Relaxed structures from a DFT study of these cases:
- Ru on Al's site in Al3Nb (I4/mmm)
- Ru on Nb's site in Al3Nb (I4/mmm)

They can include metastable forms and reference structures, such as a clean host or a free molecule. Learned potentials proposed many of the starting structures, and made any amorphous part.

A periodic cell (Al191Nb64Ru), relaxed in r2SCAN:
256
Lattice="0 0 -17.1583 0 -15.3384 8.5792 -15.3384 0 8.5792" pbc="T T T"
Al -0.006 -1.916 -15.02
Al 0 -7.669 -12.864
Al 0 -3.835 -12.873
Nb -1.917 -1.921 -12.87
Al -0.006 -9.587 -10.718
Al -1.917 -7.665 -10.721
Al -3.834 -5.75 -10.724
Al 0 -5.75 -10.724
Al -5.75 -3.833 -10.725
Al -1.917 -3.831 -10.727
Al -7.667 -1.916 -10.725
Al -3.833 -1.913 -10.727
Al -0.001 -1.913 -10.727
Al -9.584 0 -10.724
Al -5.748 0.001 -10.727
Al -1.917 -0.001 -10.732
Al -1.917 -9.588 -8.579
Nb -3.837 -7.661 -8.579
Al -5.753 -5.75 -8.579
Al -1.917 -5.748 -8.579
Nb -7.668 -3.834 -8.579
Nb -3.835 -3.833 -8.579
Nb 0 -3.833 -8.579
Al -9.584 -1.918 -8.579
Al -5.75 -1.915 -8.579
Al -1.917 -1.915 -8.579
Nb -11.495 -0.003 -8.579
Nb -7.668 0 -8.579
Nb -3.834 0.001 -8.579
Nb -0.001 0.001 -8.579
Al -1.917 -15.312 -6.482
Al -3.808 -13.421 -6.482
Al -0.027 -13.421 -6.482
Al -1.917 -11.531 -6.482
Al -5.751 -11.51 -6.441
Al -7.67 -9.586 -6.434
Al -3.828 -9.587 -6.441
Al -0.006 -9.587 -6.441
Al -9.587 -7.669 -6.434
Al -5.752 -7.668 -6.434
Al -1.917 -7.665 -6.438
Al -11.504 -5.753 -6.434
Al -7.669 -5.751 -6.434
Al -3.834 -5.75 -6.435
Al 0 -5.75 -6.435
Al -13.421 -3.836 -6.434
Al -9.586 -3.834 -6.434
Al -5.75 -3.833 -6.433
Al -1.917 -3.831 -6.431
Al -11.503 -1.918 -6.434
Al -7.667 -1.916 -6.433
Al -3.833 -1.913 -6.431
Al -0.001 -1.913 -6.431
Al -9.584 0 -6.435
Al -5.748 0.001 -6.431
Al -1.917 -0.001 -6.427
Al -3.829 -15.333 -4.321
Al -0.006 -15.333 -4.321
Nb -5.756 -13.421 -4.291
Nb -1.917 -13.421 -4.294
Al -11.503 -11.504 -4.285
Al -7.67 -11.504 -4.294
Al -3.829 -11.509 -4.321
Al -0.006 -11.509 -4.321
Nb -9.586 -9.585 -4.29
Nb -5.751 -9.587 -4.291
Nb -1.917 -9.582 -4.291
Al -11.504 -7.669 -4.288
Al -7.669 -7.669 -4.291
Al -3.835 -7.669 -4.294
Al 0 -7.669 -4.294
Nb -13.419 -5.752 -4.29
Nb -9.586 -5.752 -4.29
Nb -5.754 -5.752 -4.29
Nb -1.917 -5.752 -4.29
Al -11.504 -3.835 -4.291
Al -7.669 -3.835 -4.288
Al -3.835 -3.835 -4.285
Al 0 -3.835 -4.285
Nb -13.422 -1.916 -4.291
Nb -9.586 -1.919 -4.29
Nb -5.751 -1.916 -4.289
Nb -1.917 -1.921 -4.288
Al -11.503 0 -4.294
Al -7.67 0 -4.285
Al -3.835 -13.421 -2.152
Al 0.001 -13.421 -2.152
Al -1.917 -11.503 -2.152
Al -11.5 -13.421 -2.141
Al -7.666 -13.421 -2.148
Al -13.422 -11.51 -2.138
Al -9.584 -11.504 -2.144
Al -5.748 -11.505 -2.148
Al -11.503 -9.586 -2.146
Al -7.667 -9.588 -2.146
Al -3.833 -9.59 -2.148
Al -0.001 -9.59 -2.148
Al -13.421 -7.668 -2.146
Al -9.586 -7.669 -2.145
Al -5.75 -7.671 -2.146
Al -1.917 -7.673 -2.148
Al -11.504 -5.751 -2.145
Al -7.669 -5.753 -2.145
Al -3.834 -5.754 -2.144
Al 0 -5.754 -2.144
Al -13.423 -3.833 -2.146
Al -9.587 -3.834 -2.145
Al -5.752 -3.836 -2.146
Al -1.917 -3.839 -2.141
Al -11.506 -1.916 -2.146
Al -7.67 -1.918 -2.146
Al -3.828 -1.916 -2.138
Al -0.006 -1.916 -2.138
Al -13.425 0.001 -2.148
Al -9.589 0 -2.144
Al -13.423 -13.421 0
Al -9.583 -13.421 0
Al -5.749 -13.421 0
Al -1.917 -13.421 0
Nb -15.32 -11.485 0
Nb -11.495 -11.501 0
Nb -7.668 -11.503 0
Nb -3.834 -11.505 0
Nb -0.001 -11.505 0
Al -13.414 -9.579 0
Al -9.584 -9.586 0
Al -5.75 -9.589 0
Al -1.917 -9.589 0
Nb -15.336 -7.661 0
Nb -11.501 -7.667 0
Nb -7.668 -7.67 0
Nb -3.835 -7.671 0
Nb 0 -7.671 0
Al -9.586 -5.752 0
Al -5.753 -5.754 0
Al -1.917 -5.756 0
Al -13.42 -5.75 0
Nb -11.504 -3.834 0
Nb -7.672 -3.837 0
Nb -3.837 -3.843 0
Al -13.423 -1.915 0
Al -9.589 -1.918 0
Al -5.759 -1.924 0
Al -1.917 -1.915 0
Nb -11.505 0 0
Nb -7.677 -0.003 0
Nb -3.853 -0.018 0
Al -13.422 -15.332 2.138
Al -11.5 -13.421 2.141
Al -7.666 -13.421 2.148
Al -13.422 -11.51 2.138
Al -9.584 -11.504 2.144
Al -5.748 -11.505 2.148
Al -11.503 -9.586 2.146
Al -7.667 -9.588 2.146
Al -3.833 -9.59 2.148
Al -0.001 -9.59 2.148
Al -13.421 -7.668 2.146
Al -9.586 -7.669 2.145
Al -5.75 -7.671 2.146
Al -1.917 -7.673 2.148
Al -11.504 -5.751 2.145
Al -7.669 -5.753 2.145
Al -3.834 -5.754 2.144
Al 0 -5.754 2.144
Al -13.423 -3.833 2.146
Al -9.587 -3.834 2.145
Al -5.752 -3.836 2.146
Al -1.917 -3.839 2.141
Al -11.506 -1.916 2.146
Al -7.67 -1.918 2.146
Al -3.828 -1.916 2.138
Al -13.425 0.001 2.148
Al -9.589 0 2.144
Al -3.835 -13.421 2.152
Al 0.001 -13.421 2.152
Al -1.917 -11.503 2.152
Al -3.829 -15.333 4.321
Al -0.006 -15.333 4.321
Nb -13.417 -13.421 4.288
Nb -9.586 -13.421 4.29
Nb -5.756 -13.421 4.291
Nb -1.917 -13.421 4.294
Al -11.503 -11.504 4.285
Al -7.67 -11.504 4.294
Al -3.829 -11.509 4.321
Al -0.006 -11.509 4.321
Nb -13.422 -9.587 4.289
Nb -9.586 -9.585 4.29
Nb -5.751 -9.587 4.291
Nb -1.917 -9.582 4.291
Al -11.504 -7.669 4.288
Al -7.669 -7.669 4.291
Al -3.835 -7.669 4.294
Nb -13.419 -5.752 4.29
Nb -9.586 -5.752 4.29
Nb -5.754 -5.752 4.29
Nb -1.917 -5.752 4.29
Al -11.504 -3.835 4.291
Al -7.669 -3.835 4.288
Al -3.835 -3.835 4.285
Nb -13.422 -1.916 4.291
Nb -9.586 -1.919 4.29
Nb -5.751 -1.916 4.289
Al -11.503 0 4.294
Al -7.67 0 4.285
Al -5.751 -15.332 6.441
Al -11.507 -13.421 6.431
Al -7.673 -13.421 6.438
Al -13.425 -11.505 6.431
Al -9.589 -11.504 6.435
Al -5.751 -11.51 6.441
Al -11.506 -9.588 6.433
Al -7.67 -9.586 6.434
Al -3.828 -9.587 6.441
Al -13.423 -7.671 6.433
Al -9.587 -7.669 6.434
Al -5.752 -7.668 6.434
Al -11.504 -5.753 6.434
Al -7.669 -5.751 6.434
Al -13.421 -3.836 6.434
Al -9.586 -3.834 6.434
Al -11.503 -1.918 6.434
Al -1.917 -15.312 6.482
Al -3.808 -13.421 6.482
Al -0.027 -13.421 6.482
Al -1.917 -11.531 6.482
Al -13.424 -13.421 8.579
Al -9.59 -13.421 8.579
Al -5.75 -13.421 8.579
Ru -1.917 -13.421 8.579
Nb -11.505 -11.503 8.579
Nb -7.677 -11.501 8.579
Nb -3.853 -11.485 8.579
Al -13.423 -9.589 8.579
Al -9.589 -9.586 8.579
Al -5.759 -9.579 8.579
Nb -11.504 -7.67 8.579
Nb -7.672 -7.667 8.579
Al -13.42 -5.754 8.579
Al -9.586 -5.752 8.579
Nb -15.336 -3.843 8.579
Nb -11.501 -3.837 8.579
Al -13.414 -1.924 8.579
Nb -15.32 -0.018 8.579
Al -5.751 -15.332 10.718
Al -11.507 -13.421 10.727
Al -7.673 -13.421 10.721
Al -13.425 -11.505 10.727
Al -9.589 -11.504 10.724
Al -11.506 -9.588 10.725
Al -13.423 -7.671 10.725
Nb -13.417 -13.421 12.87
Nb -9.586 -13.421 12.869
Nb -13.422 -9.587 12.87
Al -13.422 -15.332 15.02

A periodic cell (Al191Nb64Ru), relaxed in r2SCAN:
256
Lattice="0 0 -17.1583 0 -15.3384 8.5792 -15.3384 0 8.5792" pbc="T T T"
Nb 0 -0.052 -17.123
Al 0 -1.916 -15.006
Al 0 -3.834 -12.87
Nb -1.919 -1.921 -12.863
Al -3.833 0.001 -12.88
Al 0 0.001 -12.877
Al 0 -9.568 -10.727
Al -1.92 -7.666 -10.726
Al -3.835 -5.751 -10.723
Al 0 -5.751 -10.723
Al -5.752 -3.834 -10.724
Al -1.917 -3.833 -10.722
Al -7.668 -1.918 -10.725
Al -3.833 -1.916 -10.724
Al 0 -1.916 -10.72
Al -9.583 -0.003 -10.722
Al -5.75 0.001 -10.725
Al -1.917 0 -10.724
Al -1.923 -9.589 -8.594
Nb -3.836 -7.669 -8.579
Nb 0 -7.664 -8.575
Al -5.752 -5.752 -8.579
Al -1.917 -5.752 -8.579
Nb -7.67 -3.834 -8.579
Nb -3.835 -3.835 -8.579
Nb 0 -3.837 -8.579
Al -9.59 -1.914 -8.584
Al -5.752 -1.918 -8.579
Al -1.916 -1.916 -8.568
Nb -7.668 -0.001 -8.58
Nb -3.838 -0.002 -8.585
Nb 0 -0.001 -8.578
Nb 0 -11.452 -8.544
Al -3.82 -13.421 -6.453
Al -1.913 -15.329 -6.447
Al 0 -13.421 -6.442
Al -5.749 -11.508 -6.436
Al -1.913 -11.513 -6.447
Al -7.667 -9.588 -6.435
Al -3.83 -9.59 -6.435
Al 0 -9.588 -6.427
Al -9.588 -7.671 -6.434
Al -5.75 -7.671 -6.435
Al -1.918 -7.67 -6.433
Al -11.505 -5.754 -6.434
Al -7.669 -5.752 -6.434
Al -3.833 -5.75 -6.434
Al 0 -5.753 -6.432
Al -13.42 -3.834 -6.433
Al -9.589 -3.833 -6.435
Al -5.75 -3.833 -6.434
Al -1.913 -3.831 -6.433
Al -11.508 -1.914 -6.435
Al -7.671 -1.916 -6.435
Al -3.832 -1.913 -6.433
Al 0 -1.903 -6.415
Al -5.751 -0.001 -6.436
Nb -5.754 -13.421 -4.29
Nb -1.919 -13.421 -4.291
Al -11.506 -11.498 -4.275
Al -7.669 -11.504 -4.29
Al -3.833 -11.505 -4.301
Al 0 -11.505 -4.298
Nb -9.586 -9.586 -4.29
Nb -5.752 -9.586 -4.29
Nb -1.919 -9.583 -4.283
Al -11.507 -7.673 -4.284
Al -7.669 -7.669 -4.29
Al -3.835 -7.669 -4.29
Al 0 -7.67 -4.291
Nb -13.42 -5.751 -4.289
Nb -9.587 -5.753 -4.289
Nb -5.751 -5.751 -4.289
Nb -1.919 -5.753 -4.289
Al -11.503 -3.835 -4.29
Al -7.669 -3.835 -4.29
Al -3.831 -3.831 -4.284
Al 0 -3.834 -4.291
Nb -13.419 -1.921 -4.283
Nb -9.586 -1.918 -4.29
Nb -5.752 -1.918 -4.29
Nb -1.911 -1.919 -4.292
Al -11.505 0.001 -4.301
Al -7.669 0 -4.29
Al -3.832 -0.006 -4.275
Al -11.486 -13.421 -2.141
Al -7.669 -13.421 -2.146
Al -3.833 -13.421 -2.148
Al 0 -13.421 -2.145
Al -13.482 -11.565 -2.145
Al -9.583 -11.501 -2.143
Al -5.75 -11.504 -2.146
Al -1.917 -11.504 -2.145
Al -11.527 -9.609 -2.145
Al -7.668 -9.586 -2.146
Al -3.833 -9.588 -2.145
Al 0 -9.588 -2.141
Al -13.418 -7.666 -2.146
Al -9.593 -7.676 -2.145
Al -5.752 -7.67 -2.145
Al -1.917 -7.671 -2.143
Al -11.503 -5.751 -2.144
Al -7.669 -5.752 -2.145
Al -3.835 -5.753 -2.144
Al 0 -5.752 -2.144
Al -13.422 -3.833 -2.143
Al -9.587 -3.834 -2.145
Al -5.745 -3.828 -2.145
Al -1.92 -3.838 -2.146
Al -11.505 -1.916 -2.145
Al -7.67 -1.918 -2.146
Al -3.812 -1.894 -2.145
Al 0 -1.935 -2.148
Al -13.421 0 -2.145
Al -9.588 0.001 -2.146
Al -5.755 -0.003 -2.143
Al -13.494 -13.421 -0.163
Nb -11.502 -15.332 0.002
Al -9.587 -13.421 0.001
Al -5.751 -13.421 0.001
Al -1.916 -13.421 0.008
Nb -11.502 -11.51 0.002
Nb -7.668 -11.503 -0.001
Nb -3.838 -11.502 -0.006
Nb 0 -11.502 0.001
Al -13.415 -9.589 -0.015
Al -9.59 -9.59 -0.005
Al -5.752 -9.586 0
Al -1.916 -9.588 0.011
Nb -11.503 -7.669 0
Nb -7.67 -7.67 0
Nb -3.835 -7.669 0
Nb 0 -7.667 0
Al -13.421 -5.752 0
Al -9.586 -5.752 0.001
Al -5.752 -5.752 0.001
Al -1.917 -5.752 0
Nb -11.503 -3.835 0
Nb -7.668 -3.834 0
Nb -3.836 -3.835 0
Nb 0 -3.84 0.004
Al -13.422 -1.916 0.011
Al -9.586 -1.918 0
Al -5.748 -1.914 -0.005
Al -1.923 -1.915 -0.015
Nb -11.5 -0.002 -0.006
Nb -7.67 -0.001 -0.001
Al -13.426 -15.329 2.133
Al -9.59 -15.334 2.143
Al -11.518 -13.421 2.126
Al -7.668 -13.421 2.143
Al -3.833 -13.421 2.138
Al -13.426 -11.513 2.133
Al -9.59 -11.508 2.143
Al -5.751 -11.503 2.143
Al -11.508 -9.59 2.144
Al -7.671 -9.588 2.144
Al -3.832 -9.591 2.146
Al -13.42 -7.67 2.147
Al -9.589 -7.671 2.144
Al -5.75 -7.671 2.145
Al -1.913 -7.672 2.146
Al -11.505 -5.75 2.146
Al -7.669 -5.752 2.145
Al -3.833 -5.754 2.146
Al 0 -5.751 2.147
Al -13.426 -3.831 2.146
Al -9.588 -3.833 2.145
Al -5.75 -3.833 2.144
Al -1.918 -3.834 2.147
Al -11.507 -1.913 2.146
Al -7.667 -1.916 2.144
Al -3.83 -1.914 2.144
Al -9.587 -0.001 2.143
Al -1.908 -15.334 2.157
Al 0 -13.421 2.153
Al -1.908 -11.508 2.157
Al 0 -9.601 2.164
Nb -13.42 -13.421 4.288
Nb -9.584 -13.421 4.289
Nb -5.757 -13.421 4.285
Nb -1.969 -13.421 4.254
Al -11.505 -11.505 4.278
Al -7.669 -11.504 4.289
Al -3.832 -11.498 4.304
Nb -13.419 -9.583 4.296
Nb -9.586 -9.586 4.289
Nb -5.752 -9.586 4.289
Nb -1.911 -9.584 4.288
Al -11.503 -7.669 4.289
Al -7.669 -7.669 4.289
Al -3.831 -7.673 4.295
Al 0 -7.669 4.289
Nb -13.42 -5.753 4.29
Nb -9.587 -5.751 4.29
Nb -5.751 -5.753 4.29
Nb -1.919 -5.751 4.29
Al -11.507 -3.831 4.295
Al -7.669 -3.835 4.289
Al -3.835 -3.835 4.289
Nb -13.428 -1.919 4.288
Nb -9.586 -1.918 4.289
Nb -5.752 -1.918 4.289
Al -11.506 -0.006 4.304
Al -7.669 0 4.289
Al 0 -15.266 4.452
Al 0 -11.576 4.452
Al -1.856 -15.277 6.434
Al -11.506 -13.421 6.431
Al -7.67 -13.421 6.434
Al -3.853 -13.421 6.438
Ru 0 -13.421 6.434
Al -1.856 -11.565 6.434
Al -13.421 -11.504 6.434
Al -9.588 -11.504 6.433
Al -5.755 -11.501 6.436
Al -11.505 -9.588 6.434
Al -7.67 -9.586 6.433
Al -3.812 -9.609 6.434
Al -13.422 -7.671 6.436
Al -9.587 -7.67 6.434
Al -5.745 -7.676 6.434
Al -11.503 -5.753 6.436
Al -7.669 -5.752 6.434
Al -13.418 -3.838 6.433
Al -9.593 -3.828 6.434
Al -11.527 -1.894 6.434
Al -1.845 -13.421 8.417
Nb -3.837 -15.332 8.581
Al -13.422 -13.421 8.587
Al -9.587 -13.421 8.58
Al -5.752 -13.421 8.58
Nb -11.5 -11.502 8.573
Nb -7.67 -11.503 8.578
Nb -3.837 -11.51 8.581
Al -13.422 -9.588 8.591
Al -9.586 -9.586 8.579
Al -5.748 -9.59 8.574
Nb -11.503 -7.669 8.58
Nb -7.668 -7.67 8.579
Al -13.421 -5.752 8.58
Al -9.586 -5.752 8.58
Nb -11.503 -3.835 8.579
Al -13.415 -1.915 8.564
Al -13.43 -15.334 10.736
Al -5.749 -15.334 10.722
Al -11.505 -13.421 10.717
Al -7.67 -13.421 10.722
Al -13.43 -11.508 10.736
Al -9.587 -11.503 10.722
Al -11.507 -9.591 10.725
Al -13.426 -7.672 10.726
Nb -13.369 -13.421 12.833
Nb -9.582 -13.421 12.864
Nb -13.428 -9.584 12.867
Al -13.482 -15.277 15.014

A periodic cell (Al192Nb63Ru), relaxed in r2SCAN:
256
Lattice="0 0 -17.1583 0 -15.3384 8.5792 -15.3384 0 8.5792" pbc="T T T"
Al 0 -1.925 -15.029
Al 0 -3.838 -12.868
Nb -1.905 -1.906 -12.894
Al -3.836 0 -12.869
Al 0 -9.586 -10.724
Al -1.918 -7.669 -10.724
Al -3.834 -5.751 -10.726
Al 0 -5.753 -10.724
Al -5.751 -3.834 -10.726
Al -1.916 -3.835 -10.727
Al -7.669 -1.919 -10.725
Al -3.835 -1.916 -10.727
Al 0 -1.915 -10.728
Al -9.585 -0.001 -10.725
Al -5.753 0 -10.725
Al -1.916 0 -10.728
Ru 0 -15.242 -8.579
Nb 0 -11.496 -8.579
Al -1.919 -9.584 -8.579
Nb -3.835 -7.668 -8.579
Nb 0 -7.668 -8.579
Al -5.75 -5.75 -8.579
Al -1.917 -5.751 -8.579
Nb -7.669 -3.835 -8.579
Nb -3.831 -3.831 -8.579
Nb 0 -3.831 -8.579
Al -9.585 -1.921 -8.579
Al -5.752 -1.917 -8.579
Al -1.916 -1.916 -8.579
Nb -11.49 -0.003 -8.579
Nb -7.669 -0.001 -8.579
Nb -3.831 0 -8.579
Nb 0 0 -8.579
Al -13.424 -3.836 -6.45
Al -1.922 -15.331 -6.449
Al -3.835 -13.422 -6.447
Al 0 -13.41 -6.449
Al -5.753 -11.504 -6.436
Al -1.918 -11.505 -6.446
Al -7.67 -9.586 -6.434
Al -3.835 -9.586 -6.436
Al 0 -9.586 -6.434
Al -9.587 -7.669 -6.434
Al -5.752 -7.668 -6.435
Al -1.918 -7.669 -6.434
Al -11.504 -5.753 -6.435
Al -7.669 -5.751 -6.435
Al -3.834 -5.751 -6.432
Al 0 -5.753 -6.434
Al -9.588 -3.833 -6.436
Al -5.751 -3.834 -6.432
Al -1.916 -3.835 -6.431
Al -11.51 -1.916 -6.449
Al -7.669 -1.919 -6.434
Al -3.835 -1.916 -6.431
Al 0 -1.915 -6.43
Al -9.585 -0.001 -6.433
Al -5.753 0 -6.433
Al -1.916 0 -6.431
Al 0 -15.336 -4.298
Nb -5.751 -13.422 -4.29
Nb -1.909 -13.43 -4.311
Al -11.507 -11.507 -4.283
Al -7.669 -11.504 -4.29
Al -3.831 -11.507 -4.296
Al 0 -11.502 -4.289
Nb -9.588 -9.588 -4.288
Nb -5.75 -9.588 -4.291
Nb -1.917 -9.588 -4.29
Al -11.503 -7.67 -4.289
Al -7.669 -7.669 -4.29
Al -3.835 -7.67 -4.29
Al 0 -7.67 -4.29
Nb -13.421 -5.752 -4.288
Nb -1.918 -5.752 -4.291
Nb -9.589 -5.75 -4.291
Nb -5.75 -5.75 -4.288
Al -11.509 -3.83 -4.298
Al -7.669 -3.834 -4.29
Al -3.829 -3.83 -4.281
Al 0 -3.838 -4.29
Nb -13.433 -1.906 -4.315
Nb -9.588 -1.917 -4.29
Nb -5.751 -1.917 -4.289
Nb -1.905 -1.906 -4.265
Al -11.502 0 -4.29
Al -7.669 -0.001 -4.29
Al -3.836 0 -4.289
Al -11.503 -13.422 -2.132
Al -7.669 -13.421 -2.145
Al -3.835 -13.422 -2.147
Al 0 -13.422 -2.148
Al -13.42 -11.505 -2.133
Al -9.585 -11.504 -2.144
Al -5.751 -11.505 -2.147
Al -1.916 -11.503 -2.147
Al -11.503 -9.586 -2.143
Al -7.669 -9.586 -2.145
Al -3.835 -9.588 -2.147
Al 0 -9.586 -2.146
Al -13.42 -7.669 -2.145
Al -9.586 -7.668 -2.144
Al -5.752 -7.669 -2.145
Al -1.919 -7.671 -2.146
Al -11.505 -5.751 -2.147
Al -7.669 -5.751 -2.145
Al -3.834 -5.753 -2.144
Al 0 -5.756 -2.148
Al -13.422 -3.835 -2.148
Al -9.588 -3.834 -2.147
Al -5.751 -3.833 -2.143
Al -1.914 -3.836 -2.129
Al -11.503 -1.916 -2.148
Al -7.669 -1.919 -2.145
Al -3.829 -1.916 -2.13
Al 0 -1.925 -2.129
Al -13.423 0 -2.149
Al -9.586 0 -2.146
Al -5.753 -0.001 -2.146
Al -13.448 -13.455 0
Al -9.582 -13.419 0
Al -5.752 -13.422 0
Al -1.916 -13.422 0
Nb -11.509 -11.51 0
Nb -7.668 -11.504 0
Nb -3.831 -11.507 0
Nb 0 -11.507 0
Al -13.419 -9.584 0
Al -9.587 -9.587 0
Al -5.751 -9.588 0
Al -1.917 -9.587 0
Nb -11.503 -7.668 0
Nb -7.669 -7.668 0
Nb -3.836 -7.671 0
Nb 0 -7.67 0
Al -13.421 -5.751 0
Al -9.588 -5.75 0
Al -1.922 -5.76 0
Al -5.749 -5.749 0
Nb 0 -3.869 0
Nb -11.508 -3.831 0
Nb -7.67 -3.835 0
Nb -3.823 -3.826 0
Al -13.422 -1.916 0
Al -9.586 -1.917 0
Al -5.753 -1.921 0
Al -1.851 -1.869 0
Nb -11.507 0 0
Nb -7.669 -0.001 0
Nb -3.848 -0.003 0
Al -13.416 -15.331 2.13
Al -11.503 -13.422 2.132
Al -7.669 -13.421 2.145
Al -3.835 -13.422 2.147
Al 0 -13.422 2.148
Al -13.42 -11.505 2.133
Al -9.585 -11.504 2.144
Al -5.751 -11.505 2.147
Al -1.916 -11.503 2.147
Al -11.503 -9.586 2.143
Al -7.669 -9.586 2.145
Al -3.835 -9.588 2.147
Al 0 -9.586 2.146
Al -13.42 -7.669 2.145
Al -9.586 -7.668 2.144
Al -5.752 -7.669 2.145
Al -1.919 -7.671 2.146
Al -11.505 -5.751 2.147
Al -7.669 -5.751 2.145
Al -3.834 -5.753 2.144
Al 0 -5.756 2.148
Al -13.422 -3.835 2.148
Al -9.588 -3.834 2.147
Al -5.751 -3.833 2.143
Al -1.914 -3.836 2.129
Al -11.503 -1.916 2.148
Al -7.669 -1.919 2.145
Al -3.829 -1.916 2.13
Al -13.423 0 2.149
Al -9.586 0 2.146
Al -5.753 -0.001 2.146
Al 0 -15.336 4.298
Nb -13.43 -13.43 4.268
Nb -9.587 -13.422 4.29
Nb -5.751 -13.422 4.29
Nb -1.909 -13.43 4.311
Al -11.507 -11.507 4.283
Al -7.669 -11.504 4.29
Al -3.831 -11.507 4.296
Al 0 -11.502 4.289
Nb -13.421 -9.588 4.289
Nb -9.588 -9.588 4.288
Nb -5.75 -9.588 4.291
Nb -1.917 -9.588 4.29
Al -11.503 -7.67 4.289
Al -7.669 -7.669 4.29
Al -3.835 -7.67 4.29
Al 0 -7.67 4.29
Nb -13.421 -5.752 4.288
Nb -1.918 -5.752 4.291
Nb -9.589 -5.75 4.291
Nb -5.75 -5.75 4.288
Al -11.509 -3.83 4.298
Al -7.669 -3.834 4.29
Al -3.829 -3.83 4.281
Nb -13.433 -1.906 4.315
Nb -9.588 -1.917 4.29
Nb -5.751 -1.917 4.289
Al -11.502 0 4.29
Al -7.669 -0.001 4.29
Al -1.922 -15.331 6.449
Al -11.503 -13.422 6.432
Al -7.669 -13.421 6.434
Al -3.835 -13.422 6.447
Al 0 -13.41 6.449
Al -13.422 -11.503 6.432
Al -9.587 -11.505 6.433
Al -5.753 -11.504 6.436
Al -1.918 -11.505 6.446
Al -11.504 -9.588 6.432
Al -7.67 -9.586 6.434
Al -3.835 -9.586 6.436
Al -13.419 -7.671 6.433
Al -9.587 -7.669 6.434
Al -5.752 -7.668 6.435
Al -11.504 -5.753 6.435
Al -7.669 -5.751 6.435
Al -9.588 -3.833 6.436
Al -11.51 -1.916 6.449
Al -13.424 -3.836 6.45
Al -1.89 -13.455 8.579
Al -13.422 -13.422 8.579
Al -9.587 -13.422 8.579
Al -5.756 -13.419 8.579
Nb -11.507 -11.507 8.579
Nb -7.67 -11.504 8.579
Nb -3.829 -11.51 8.579
Al -13.421 -9.587 8.579
Al -9.587 -9.588 8.579
Al -5.751 -9.587 8.579
Nb -11.503 -7.671 8.579
Nb -7.669 -7.668 8.579
Al -13.416 -5.76 8.579
Al -9.59 -5.749 8.579
Nb -11.515 -3.826 8.579
Al -13.488 -1.869 8.579
Al -11.503 -13.422 10.726
Al -7.669 -13.421 10.725
Al -13.422 -11.503 10.726
Al -9.587 -11.505 10.726
Al -11.504 -9.588 10.726
Al -13.419 -7.671 10.725
Nb -13.43 -13.43 12.891
Nb -9.587 -13.422 12.869
Nb -13.421 -9.588 12.869
Al -13.416 -15.331 15.029
